Relaxed surfaces of HfTa3C2 (P-3m1)

Miller indices refer to the conventional cell with roughly a = 6.3 Å, c = 5.0 Å. A slab's termination, or an adsorbate's site, needn't be the most stable one. Unless it was free, the lattice is the bulk crystal's, which may come from another functional.

A (0001) slab (8 C, 4 Hf and 12 Ta atoms), relaxed in r2SCAN:
24
Lattice="6.2922 0 0 -3.1461 5.4492 0 0 0 22.7603" pbc="T T F"
Hf 0 3.633 7.462
Ta 1.595 0.921 7.697
Ta 4.697 0.921 7.697
Ta 3.146 3.608 7.697
C 0 0 8.853
C -1.564 2.73 8.855
C 1.564 2.73 8.855
C 0 5.438 8.855
Ta 0 1.812 10.063
Ta -1.576 4.543 10.063
Ta 1.576 4.543 10.063
Hf 3.146 1.816 10.251
Hf 0 3.633 12.51
Ta 1.57 0.906 12.697
Ta 4.723 0.906 12.697
Ta 3.146 3.637 12.697
C 0 0 13.907
C 3.146 0.011 13.906
C 1.582 2.719 13.906
C 4.71 2.719 13.906
Ta 0 1.841 15.063
Ta -1.551 4.528 15.063
Ta 1.551 4.528 15.063
Hf 3.146 1.816 15.299

A (0001) slab with F added as an adsorbate (8 C, 1 F, 4 Hf and 12 Ta atoms), relaxed in r2SCAN with the first 12 atoms held:
25
Lattice="6.2922 0 0 -3.1461 5.4492 0 0 0 22.7603" pbc="T T F"
Hf 0 3.633 6.212
Ta 1.595 0.921 6.447
Ta 4.697 0.921 6.447
Ta 3.146 3.608 6.447
C 0 0 7.603
C -1.564 2.73 7.605
C 1.564 2.73 7.605
C 0 5.438 7.605
Ta 0 1.812 8.813
Ta -1.576 4.543 8.813
Ta 1.576 4.543 8.813
Hf 3.146 1.816 9.001
Hf -0.002 3.616 11.26
Ta 1.565 0.889 11.441
Ta 4.724 0.889 11.441
Ta 3.144 3.632 11.45
C 3.144 0.005 12.591
C 1.587 2.716 12.672
C 4.701 2.716 12.672
C 3.144 5.436 12.676
Ta -0.002 1.829 13.799
Ta -1.505 4.544 13.815
Ta 1.501 4.544 13.814
Hf 3.144 1.773 14.032
F 3.145 3.683 15.145

A (0001) slab with F added as an adsorbate (8 C, 1 F, 4 Hf and 12 Ta atoms), relaxed in r2SCAN with the first 12 atoms held:
25
Lattice="6.2922 0 0 -3.1461 5.4492 0 0 0 22.7603" pbc="T T F"
Hf 0 3.633 6.212
Ta 1.595 0.921 6.447
Ta 4.697 0.921 6.447
Ta 3.146 3.608 6.447
C 0 0 7.603
C -1.564 2.73 7.605
C 1.564 2.73 7.605
C 0 5.438 7.605
Ta 0 1.812 8.813
Ta -1.576 4.543 8.813
Ta 1.576 4.543 8.813
Hf 3.146 1.816 9.001
Hf 0 3.624 11.262
Ta 1.566 0.897 11.434
Ta 4.726 0.897 11.434
Ta 3.146 3.623 11.441
C 1.58 2.719 12.647
C 4.712 2.719 12.647
C 0 5.445 12.617
C 3.146 5.437 12.655
Ta 0 1.836 13.793
Ta -1.551 4.52 13.839
Ta 1.551 4.52 13.839
Hf 3.146 1.785 14.044
F 0 5.422 15.284
